Relaxed structures from a DFT study of Pt(MeCp)Me3 adsorbed on fluorinated monoclinic HfO2(-111), with 18.3 F per nm²

They can include metastable forms and reference structures, such as a clean host or a free molecule. Learned potentials proposed many of the starting structures, and made any amorphous part.

A slab (C9F48H16Hf36O48Pt), relaxed in r2SCAN+rVV10 with the first 48 atoms held:
158
Lattice="11.8704 0 0 -4.9449 11.0328 0 0 0 32" pbc="T T F"
F 9.338 1.95 5.002
F 3.736 5.632 5
F -1.868 9.308 5
F 0.893 5.012 5.549
F 6.496 1.331 5.55
F 7.156 8.689 5.55
F 2.478 2.905 5.79
F 8.741 6.584 5.793
F 3.136 10.257 5.793
F -0.059 2.375 5.91
F 6.208 6.051 5.912
F 0.603 9.726 5.913
F 7.902 3.656 6.112
F 2.297 7.333 6.113
F -3.308 11.009 6.113
F 10.588 0.273 6.436
F 4.982 3.952 6.436
F -0.624 7.63 6.437
O 4.238 0.622 6.831
Hf 9.644 2.478 6.787
O -1.368 4.301 6.831
Hf 4.039 6.155 6.787
O 4.898 7.978 6.832
Hf -1.566 9.832 6.787
Hf 6.326 0.195 7.047
Hf 0.721 3.875 7.045
Hf 6.986 7.552 7.046
Hf 3.796 2.488 7.232
Hf -1.809 6.166 7.234
Hf 4.457 9.844 7.234
F 8.348 0.873 7.5
F 2.743 4.551 7.499
F -2.862 8.229 7.502
Hf 0.484 0.349 7.714
Hf 6.749 4.027 7.713
Hf 1.143 7.705 7.713
F 1.806 2.053 7.871
O 5.873 2.157 7.941
F 8.072 5.729 7.873
O 0.267 5.835 7.941
F 2.467 9.407 7.875
O 6.533 9.512 7.942
O -0.677 2.062 8.205
O 5.588 5.74 8.205
O -0.017 9.419 8.206
O 8.494 3.226 8.455
O 2.889 6.904 8.455
O -2.716 10.583 8.455
O 3.811 2.908 9.181
O -1.795 6.588 9.175
O 4.475 10.272 9.167
O 6.6 0.203 9.482
O 1.004 3.887 9.499
O 7.263 7.559 9.484
O 0.212 0.253 9.817
O 6.474 3.928 9.818
O 0.875 7.601 9.816
Hf 5.505 1.973 10.104
Hf -0.12 5.66 10.111
Hf 6.17 9.326 10.087
O 4.215 0.419 10.282
Hf -0.285 2.32 10.307
O -1.4 4.099 10.263
Hf 5.975 5.992 10.296
O 4.864 7.777 10.252
Hf 0.364 9.664 10.29
Hf 8.531 3.47 10.514
O 4.021 5.358 10.54
Hf 2.932 7.151 10.495
O -1.586 9.044 10.51
Hf -2.683 10.826 10.512
O 9.642 1.685 10.55
Hf 8.351 0.126 10.707
Hf 2.752 3.785 10.729
Hf -2.85 7.486 10.731
O 1.763 1.848 10.997
O 8.027 5.529 10.98
O 2.42 9.202 10.982
O 7.254 1.899 11.334
O -3.97 9.26 11.341
O 1.636 5.578 11.364
O 5.086 10.2 11.629
O 4.433 2.846 11.676
O -1.155 6.567 11.657
O 6.004 6.279 12.338
O 0.374 9.842 12.348
O -0.22 2.639 12.354
O 2.63 0.026 12.591
O 8.897 3.724 12.61
O 3.27 7.379 12.6
O 3.026 10.956 12.838
F 0.134 0.084 12.914
O 2.392 3.597 12.893
F 6.428 3.758 12.902
O -3.254 7.307 12.862
Hf 1.489 1.746 13.103
Hf 7.74 5.448 13.064
Hf 2.13 9.108 13.078
F 0.812 7.364 13.165
F 5.537 1.165 13.293
F 6.141 8.585 13.321
F -0.138 5.01 13.421
Hf 4.494 3.271 13.637
Hf 2.015 5.582 13.592
Hf 5.082 10.638 13.565
Hf 7.572 1.898 13.726
Hf -1.232 6.988 13.666
Hf -3.705 9.299 13.733
O 9.666 1.493 13.87
O 4.055 5.163 13.865
O -1.652 8.891 13.957
Hf -0.753 10.671 14.031
Hf -1.396 3.341 14.05
Hf 4.858 7.004 14.052
F 3.306 1.747 14.32
F -2.434 5.481 14.385
F 3.905 9.148 14.367
F 0.348 2.164 14.699
F 6.582 5.797 14.683
F 1.019 9.556 14.692
F 5.972 2.77 14.937
F 8.401 3.324 14.934
F 2.746 7.018 14.898
F -2.987 10.834 14.869
F 6.398 10.245 15.011
F 7.513 0.709 15.214
F 1.576 4.669 15.189
F 7.998 8.149 15.233
F -0.306 6.807 15.338
F 4.435 0.097 15.85
H 3.381 3.666 15.861
F -1.101 3.823 15.854
F 5.166 7.473 15.857
H 4.875 4.37 16.592
C 4.082 3.629 16.716
H 4.513 2.635 16.798
H 1.743 6.594 17.084
H 2.257 1.806 17.181
H 0.917 2.985 17.178
H -0.468 5.19 17.737
C 1.72 2.549 17.774
C 2.064 6.224 18.044
H 4.22 6.838 18.149
Pt 2.955 4.089 18.376
C 3.372 6.366 18.621
H 1.307 2.058 18.656
H 3.97 1.658 18.765
C -0.208 5.233 18.793
C 1.236 5.546 18.976
C 4.056 2.603 19.299
H 5.104 2.902 19.333
H -0.47 4.279 19.252
H -0.821 6.008 19.262
C 3.352 5.768 19.9
C 2.038 5.23 20.118
H 3.677 2.476 20.314
H 4.186 5.697 20.581
H 1.691 4.735 21.012

A slab (C9F48H16Hf36O48Pt), relaxed in r2SCAN+rVV10 with the first 48 atoms held:
158
Lattice="11.8704 0 0 -4.9449 11.0328 0 0 0 32" pbc="T T F"
F 9.338 1.95 5.002
F 3.736 5.632 5
F -1.868 9.308 5
F 0.893 5.012 5.549
F 6.496 1.331 5.55
F 7.156 8.689 5.55
F 2.478 2.905 5.79
F 8.741 6.584 5.793
F 3.136 10.257 5.793
F -0.059 2.375 5.91
F 6.208 6.051 5.912
F 0.603 9.726 5.913
F 7.902 3.656 6.112
F 2.297 7.333 6.113
F -3.308 11.009 6.113
F 10.588 0.273 6.436
F 4.982 3.952 6.436
F -0.624 7.63 6.437
O 4.238 0.622 6.831
Hf 9.644 2.478 6.787
O -1.368 4.301 6.831
Hf 4.039 6.155 6.787
O 4.898 7.978 6.832
Hf -1.566 9.832 6.787
Hf 6.326 0.195 7.047
Hf 0.721 3.875 7.045
Hf 6.986 7.552 7.046
Hf 3.796 2.488 7.232
Hf -1.809 6.166 7.234
Hf 4.457 9.844 7.234
F 8.348 0.873 7.5
F 2.743 4.551 7.499
F -2.862 8.229 7.502
Hf 0.484 0.349 7.714
Hf 6.749 4.027 7.713
Hf 1.143 7.705 7.713
F 1.806 2.053 7.871
O 5.873 2.157 7.941
F 8.072 5.729 7.873
O 0.267 5.835 7.941
F 2.467 9.407 7.875
O 6.533 9.512 7.942
O -0.677 2.062 8.205
O 5.588 5.74 8.205
O -0.017 9.419 8.206
O 8.494 3.226 8.455
O 2.889 6.904 8.455
O -2.716 10.583 8.455
O 3.809 2.909 9.174
O -1.791 6.594 9.168
O 4.471 10.264 9.18
O 6.609 0.209 9.499
O 0.998 3.883 9.486
O 7.26 7.558 9.478
O 0.208 0.251 9.818
O 6.48 3.923 9.817
O 0.871 7.607 9.816
Hf 5.486 1.983 10.111
Hf -0.097 5.649 10.088
Hf 6.166 9.327 10.1
O 4.207 0.421 10.267
Hf -0.291 2.314 10.297
O -1.401 4.099 10.255
Hf 5.968 5.986 10.286
O 4.874 7.774 10.278
Hf 0.374 9.675 10.309
O 9.625 1.681 10.537
Hf 8.537 3.472 10.498
O 4.017 5.366 10.508
Hf 2.921 7.149 10.51
Hf -2.679 10.825 10.516
O -1.568 9.039 10.55
Hf 8.355 0.109 10.727
Hf 2.755 3.807 10.731
Hf -2.862 7.484 10.707
O 1.763 1.849 10.98
O 8.023 5.528 10.979
O 2.418 9.203 10.997
O 1.635 5.583 11.346
O -3.959 9.256 11.33
O 7.242 1.9 11.367
O -1.183 6.526 11.63
O 4.451 2.889 11.658
O 5.095 10.202 11.667
O -0.258 2.595 12.337
O 5.973 6.158 12.343
O 0.433 9.983 12.363
O 2.635 0.047 12.611
O 8.873 3.712 12.602
O 3.299 7.394 12.588
O -3.245 7.283 12.841
F 0.168 0.066 12.927
O 2.348 3.626 12.863
F 0.791 7.436 12.914
O 3.047 10.944 12.885
Hf 1.475 1.766 13.067
Hf 7.734 5.432 13.073
Hf 2.145 9.099 13.107
F 6.421 3.685 13.165
F -0.133 4.906 13.315
F 6.19 8.514 13.282
F 5.468 1.325 13.425
Hf 7.613 1.896 13.606
Hf -1.19 6.96 13.568
Hf 5.148 10.629 13.622
Hf 4.374 3.311 13.665
Hf 1.89 5.614 13.727
Hf -3.654 9.245 13.748
O 9.656 1.486 13.82
O -1.558 8.846 13.895
O 3.944 5.215 13.952
Hf 4.849 6.99 14.017
Hf -1.409 3.323 14.056
Hf -0.743 10.693 14.053
F 3.961 9.118 14.346
F 3.175 1.802 14.387
F -2.373 5.476 14.368
F 0.312 2.113 14.683
F 6.621 5.885 14.686
F 1.011 9.514 14.712
F 8.365 3.312 14.91
F 2.597 7.165 14.854
F -2.84 10.69 14.934
F 0.127 6.563 15.011
F 6.58 10.093 14.96
F 7.202 0.939 15.187
F 1.731 4.471 15.232
F 8.149 8.057 15.232
F 5.314 3.122 15.324
F -1.073 3.833 15.839
F 4.494 0.134 15.859
F 5.053 7.408 15.854
H 4.355 10.889 15.866
H 10.767 0.644 16.574
C 9.697 0.481 16.691
H 9.161 1.43 16.664
H 2.557 8.456 16.877
H 1.427 10.854 17.443
H 6.152 8.801 17.594
C 2.602 8.978 17.82
H 6.925 10.366 17.934
C 1.986 10.238 18.131
H 4.416 6.896 18.189
C 6.184 9.647 18.282
Pt 4.293 10.467 18.39
H 11.099 1.291 18.846
C 3.238 8.488 18.995
C 3.951 7.188 19.131
C 10.174 1.011 19.347
H 6.466 9.306 19.28
H 9.5 1.869 19.353
H 3.247 6.403 19.417
C 2.255 10.53 19.485
H 4.724 7.238 19.898
H 6.885 0.382 20.016
C 3.05 9.463 20.024
H 10.4 0.714 20.372
H 3.394 9.373 21.043

A slab (C9F48H16Hf36O48Pt), relaxed in r2SCAN+rVV10 with the first 48 atoms held:
158
Lattice="11.8704 0 0 -4.9449 11.0328 0 0 0 32" pbc="T T F"
F 9.338 1.95 5.002
F 3.736 5.632 5
F -1.868 9.308 5
F 0.893 5.012 5.549
F 6.496 1.331 5.55
F 7.156 8.689 5.55
F 2.478 2.905 5.79
F 8.741 6.584 5.793
F 3.136 10.257 5.793
F -0.059 2.375 5.91
F 6.208 6.051 5.912
F 0.603 9.726 5.913
F 7.902 3.656 6.112
F 2.297 7.333 6.113
F -3.308 11.009 6.113
F 10.588 0.273 6.436
F 4.982 3.952 6.436
F -0.624 7.63 6.437
O 4.238 0.622 6.831
Hf 9.644 2.478 6.787
O -1.368 4.301 6.831
Hf 4.039 6.155 6.787
O 4.898 7.978 6.832
Hf -1.566 9.832 6.787
Hf 6.326 0.195 7.047
Hf 0.721 3.875 7.045
Hf 6.986 7.552 7.046
Hf 3.796 2.488 7.232
Hf -1.809 6.166 7.234
Hf 4.457 9.844 7.234
F 8.348 0.873 7.5
F 2.743 4.551 7.499
F -2.862 8.229 7.502
Hf 0.484 0.349 7.714
Hf 6.749 4.027 7.713
Hf 1.143 7.705 7.713
F 1.806 2.053 7.871
O 5.873 2.157 7.941
F 8.072 5.729 7.873
O 0.267 5.835 7.941
F 2.467 9.407 7.875
O 6.533 9.512 7.942
O -0.677 2.062 8.205
O 5.588 5.74 8.205
O -0.017 9.419 8.206
O 8.494 3.226 8.455
O 2.889 6.904 8.455
O -2.716 10.583 8.455
O 3.81 2.912 9.172
O -1.792 6.594 9.168
O 4.473 10.264 9.181
O 6.608 0.209 9.497
O 0.998 3.882 9.483
O 7.261 7.558 9.483
O 0.209 0.25 9.819
O 6.48 3.925 9.817
O 0.871 7.609 9.816
Hf 5.486 1.982 10.108
Hf -0.096 5.649 10.086
Hf 6.166 9.328 10.104
O 4.205 0.422 10.261
Hf -0.291 2.315 10.296
O -1.4 4.099 10.252
Hf 5.971 5.987 10.292
O 4.875 7.774 10.279
Hf 0.374 9.675 10.306
O 9.626 1.682 10.539
Hf 8.537 3.474 10.496
O 4.021 5.366 10.515
Hf 2.922 7.149 10.512
Hf -2.679 10.825 10.515
O -1.569 9.04 10.551
Hf 8.356 0.111 10.725
Hf 2.754 3.809 10.729
Hf -2.861 7.481 10.711
O 1.762 1.852 10.98
O 8.025 5.525 10.986
O 2.423 9.204 10.995
O 1.635 5.584 11.339
O -3.957 9.255 11.335
O 7.242 1.901 11.36
O -1.178 6.525 11.63
O 4.445 2.884 11.653
O 5.095 10.205 11.672
O -0.262 2.596 12.338
O 5.985 6.177 12.35
O 0.436 9.992 12.354
O 2.634 0.048 12.611
O 8.883 3.702 12.597
O 3.292 7.386 12.591
O -3.239 7.28 12.846
F 0.166 0.08 12.906
O 2.351 3.632 12.861
F 0.798 7.439 12.915
O 3.052 10.956 12.885
Hf 1.478 1.772 13.065
F 6.415 3.692 13.126
Hf 7.738 5.429 13.084
Hf 2.15 9.105 13.099
F -0.121 4.908 13.322
F 6.195 8.531 13.3
F 5.473 1.326 13.415
Hf 7.61 1.907 13.596
Hf -1.18 6.964 13.566
Hf 5.15 10.632 13.63
Hf 4.379 3.312 13.657
Hf 1.903 5.621 13.736
Hf -3.644 9.257 13.735
O 9.652 1.489 13.883
O -1.55 8.85 13.883
Hf -1.406 3.326 14.047
O 3.957 5.212 13.958
Hf 4.853 6.996 14.032
Hf -0.736 10.696 14.054
F 3.961 9.113 14.323
F 3.18 1.807 14.384
F -2.354 5.474 14.367
F 0.323 2.129 14.683
F 6.62 5.871 14.694
F 1.003 9.515 14.694
F 8.317 3.366 14.88
F 2.63 7.15 14.872
F 6.61 10.148 14.949
F -2.814 10.688 14.936
F 0.137 6.569 15.011
F 7.202 0.969 15.187
F 1.733 4.472 15.235
F 8.153 8.075 15.225
F 5.344 3.115 15.305
F 5.112 7.469 15.845
F 4.514 0.15 15.857
F -1.131 3.774 15.861
H 4.095 10.965 15.9
H 10.354 0.825 16.742
C 4.722 11.01 16.811
H 5.284 10.085 16.912
H 7.886 2.949 17.084
H 3.192 8.928 17.124
H 1.657 9.839 17.071
H 5.719 1.493 17.654
C 2.5 9.547 17.697
C 7.694 2.446 18.017
C 6.546 1.682 18.321
Pt 8.355 0.243 18.37
H 2.143 8.971 18.552
H 4.832 9.07 18.849
C 8.57 2.424 19.15
H 9.517 2.934 19.233
C 4.649 9.989 19.404
H 5.601 10.488 19.597
C 6.704 1.172 19.653
H 5.992 0.566 20.193
C 7.946 1.65 20.172
H 4.166 9.741 20.351
H 9.568 1.334 21.534
C 8.48 1.404 21.54
H 8.08 0.482 21.962
H 8.202 2.224 22.206

A slab (C9F48H16Hf36O48Pt), relaxed in r2SCAN+rVV10 with the first 48 atoms held:
158
Lattice="11.8704 0 0 -4.9449 11.0328 0 0 0 32" pbc="T T F"
F 9.338 1.95 5.002
F 3.736 5.632 5
F -1.868 9.308 5
F 0.893 5.012 5.549
F 6.496 1.331 5.55
F 7.156 8.689 5.55
F 2.478 2.905 5.79
F 8.741 6.584 5.793
F 3.136 10.257 5.793
F -0.059 2.375 5.91
F 6.208 6.051 5.912
F 0.603 9.726 5.913
F 7.902 3.656 6.112
F 2.297 7.333 6.113
F -3.308 11.009 6.113
F 10.588 0.273 6.436
F 4.982 3.952 6.436
F -0.624 7.63 6.437
O 4.238 0.622 6.831
Hf 9.644 2.478 6.787
O -1.368 4.301 6.831
Hf 4.039 6.155 6.787
O 4.898 7.978 6.832
Hf -1.566 9.832 6.787
Hf 6.326 0.195 7.047
Hf 0.721 3.875 7.045
Hf 6.986 7.552 7.046
Hf 3.796 2.488 7.232
Hf -1.809 6.166 7.234
Hf 4.457 9.844 7.234
F 8.348 0.873 7.5
F 2.743 4.551 7.499
F -2.862 8.229 7.502
Hf 0.484 0.349 7.714
Hf 6.749 4.027 7.713
Hf 1.143 7.705 7.713
F 1.806 2.053 7.871
O 5.873 2.157 7.941
F 8.072 5.729 7.873
O 0.267 5.835 7.941
F 2.467 9.407 7.875
O 6.533 9.512 7.942
O -0.677 2.062 8.205
O 5.588 5.74 8.205
O -0.017 9.419 8.206
O 8.494 3.226 8.455
O 2.889 6.904 8.455
O -2.716 10.583 8.455
O 3.809 2.912 9.173
O -1.792 6.593 9.169
O 4.473 10.264 9.177
O 6.606 0.209 9.494
O 0.998 3.882 9.485
O 7.262 7.556 9.48
O 0.209 0.25 9.818
O 6.48 3.925 9.817
O 0.87 7.607 9.816
Hf 5.487 1.983 10.107
Hf -0.096 5.649 10.088
Hf 6.168 9.326 10.097
O 4.205 0.421 10.265
Hf -0.291 2.314 10.297
O -1.399 4.099 10.257
Hf 5.97 5.987 10.291
O 4.874 7.774 10.275
Hf 0.372 9.674 10.307
O 9.626 1.682 10.537
Hf 8.536 3.474 10.498
O 4.021 5.367 10.517
Hf 2.921 7.15 10.512
Hf -2.679 10.824 10.516
O -1.57 9.039 10.55
Hf 8.353 0.112 10.718
Hf 2.752 3.809 10.73
Hf -2.862 7.482 10.712
O 1.761 1.851 10.983
O 8.024 5.525 10.987
O 2.418 9.204 10.992
O 1.637 5.585 11.342
O -3.959 9.254 11.331
O 7.242 1.902 11.358
O -1.18 6.528 11.632
O 4.445 2.884 11.653
O 5.099 10.205 11.659
O -0.266 2.584 12.343
O 5.984 6.182 12.349
O 0.431 9.984 12.359
O 2.635 0.044 12.613
O 8.887 3.704 12.601
O 3.3 7.401 12.59
O -3.241 7.285 12.848
F 0.168 0.067 12.917
O 2.348 3.627 12.862
F 0.801 7.436 12.917
O 3.053 10.954 12.864
Hf 1.477 1.766 13.069
F 6.42 3.692 13.119
Hf 7.739 5.429 13.084
Hf 2.147 9.108 13.102
F -0.127 4.902 13.317
F 6.185 8.538 13.303
F 5.473 1.32 13.411
Hf 7.607 1.901 13.61
Hf -1.181 6.961 13.567
Hf 5.14 10.624 13.61
Hf 4.383 3.307 13.652
Hf 1.895 5.61 13.743
Hf -3.652 9.257 13.744
O 9.651 1.474 13.891
O 3.956 5.207 13.95
O -1.56 8.845 13.903
Hf 4.848 6.991 14.024
Hf -1.411 3.315 14.054
Hf -0.737 10.691 14.058
F 3.946 9.134 14.343
F 3.184 1.805 14.385
F -2.365 5.482 14.369
F 0.324 2.123 14.688
F 6.616 5.865 14.691
F 1.003 9.501 14.704
F 8.333 3.345 14.895
F 2.635 7.141 14.871
F -2.835 10.697 14.937
F 0.144 6.559 15.007
F 6.571 10.156 14.967
F 7.224 0.901 15.16
F 1.741 4.461 15.24
F 8.121 8.083 15.234
F 5.374 3.099 15.286
F -1.073 3.844 15.835
F 5.107 7.455 15.841
F 4.509 0.142 15.857
H 11.068 1.004 16.731
H 5.022 9.566 16.762
C 10.052 0.762 17.01
C 4.528 10.492 17.011
C 9.098 1.677 17.546
H 6.047 1.881 17.534
H 9.227 2.744 17.641
C 3.211 10.611 17.57
H 2.499 9.808 17.694
C 7.917 0.94 17.876
C 6.641 1.518 18.377
H 6.046 0.77 18.901
H 6.821 2.357 19.05
Pt 9.689 0.168 19.237
H -4.533 10.983 19.548
H 5.393 8.696 19.571
H -0.081 1.661 19.665
C 11.55 0.641 19.97
C 4.965 9.429 20.257
H 3.987 9.086 20.595
H 7.892 0.707 21.039
C 8.965 0.904 21.009
H 9.146 1.98 21.041
H 11.586 0.576 21.057
H 5.624 9.539 21.117
H 9.441 0.433 21.868
